Relaxed structures: P-6m2 ZrTe(11-20) on I4/mmm WSi2(110)

2 cells of ZrTe(11-20) on 3 of WSi2(110), with [1-10-1] along [001]; the film is strained by +3.2% and +1.1% in the plane and −1.5% along its normal. The learned potential PET-MAD placed the film on the substrate, for up to three pairs of terminations. DFT then relaxed up to 6 Å on each side of the interface, with the rest of the substrate held and the rest of the film rigid, and the same atoms of each slab alone.

The interface (36 Si, 14 Te, 18 W and 14 Zr atoms), relaxed in r2SCAN+rVV10:
82
Lattice="-6.7392 3.917 0 -0.0454 -7.834 0 0 0 38.4" pbc="T T F"
Si -1.142 -7.191 6.567
Si -5.687 -4.552 6.567
Si -1.179 -4.552 6.567
Si -3.374 -3.274 6.567
Si -3.411 -0.635 6.567
Si -5.605 0.643 6.567
W -3.412 -5.875 6.726
W -5.643 -1.958 6.726
W -1.135 -1.958 6.726
Si -4.537 -5.221 8.849
Si -6.768 -1.304 8.849
Si -2.26 -1.304 8.849
Si -2.292 -6.527 8.851
W -6.783 -3.915 8.924
W -2.275 -3.915 8.924
Si -4.523 -2.61 8.851
Si -0.015 -2.61 8.851
W -4.507 0.002 8.924
Si -1.162 -4.565 11.128
Si -3.392 -3.269 11.128
W -5.646 -1.958 11.128
W -1.138 -1.958 11.128
Si -3.393 -0.648 11.128
Si -5.623 0.648 11.128
Si -1.115 0.648 11.128
W -3.37 1.958 11.128
Si -5.624 3.269 11.128
W -2.278 -3.922 13.39
Si -4.526 -2.611 13.39
Si -0.02 -2.613 13.395
Si -6.765 -1.313 13.393
Si -2.259 -1.311 13.394
W -4.504 -0.002 13.387
W -0.003 -0.005 13.386
Si -2.253 1.305 13.395
Si -4.487 2.601 13.384
Si -5.647 -4.571 15.65
W -5.647 -1.956 15.625
W -1.131 -1.962 15.64
W -3.378 1.94 15.643
Si -1.163 -4.572 15.682
Si -3.396 -3.279 15.673
Si -3.391 -0.661 15.705
Si -5.634 0.644 15.679
Si -1.123 0.64 15.674
W -6.782 -3.905 17.831
Si -4.539 -5.192 17.95
W -2.262 -3.948 17.857
Si -4.522 -2.648 17.904
Si -6.764 -1.344 17.908
W -4.51 -0.018 17.925
Si -2.273 1.287 17.934
Si -6.739 1.381 17.915
Si -2.214 -1.378 17.979
Zr -0.271 -3.793 20.216
Zr -3.387 -5.648 20.313
Te -0.648 -6.731 20.406
Te -4.132 -0.664 20.543
Te -2.444 -3.605 22.216
Te -5.79 2.235 22.154
Zr -5.245 -2.646 22.397
Zr -1.868 -0.679 22.387
Te -0.813 -6.478 24.144
Zr -3.604 -5.531 24.123
Zr -0.214 -3.576 24.133
Te -4.164 -0.602 24.164
Te -2.477 -3.559 25.992
Zr -5.276 -2.6 25.991
Zr -1.884 -0.642 25.991
Te -5.824 2.317 25.992
Zr -3.57 -5.597 27.843
Zr -0.177 -3.638 27.843
Te -0.781 -6.537 27.862
Te -4.128 -0.661 27.862
Zr -5.268 -2.61 29.719
Zr -1.876 -0.651 29.719
Te -2.456 -3.606 29.763
Te -5.803 2.27 29.763
Zr -6.637 -0.219 30.99
Zr -3.244 1.739 30.99
Te -0.631 -6.785 31.907
Te -3.978 -0.909 31.907

The strained slab of P-6m2 ZrTe(11-20) alone (14 Te and 14 Zr atoms), relaxed in r2SCAN+rVV10:
28
Lattice="-6.7392 3.917 0 -0.0454 -7.834 0 0 0 25.6" pbc="T T F"
Te -0.654 -6.768 6.899
Te -4.001 -0.892 6.899
Zr -6.664 -0.186 7.803
Zr -3.272 1.773 7.803
Te -2.477 -3.588 9.034
Te -5.824 2.288 9.034
Zr -5.281 -2.617 9.061
Zr -1.888 -0.658 9.061
Te -0.792 -6.542 10.943
Zr -3.589 -5.588 10.937
Zr -0.197 -3.63 10.937
Te -4.139 -0.666 10.943
Te -2.476 -3.585 12.8
Zr -5.275 -2.627 12.8
Zr -1.883 -0.668 12.8
Te -5.823 2.291 12.8
Te -0.78 -6.563 14.671
Zr -3.569 -5.623 14.652
Zr -0.176 -3.665 14.652
Te -4.127 -0.687 14.671
Zr -5.267 -2.636 16.528
Zr -1.875 -0.678 16.528
Te -2.455 -3.632 16.571
Te -5.802 2.243 16.571
Zr -6.636 -0.246 17.799
Zr -3.243 1.713 17.799
Te -0.63 -6.811 18.715
Te -3.977 -0.935 18.715
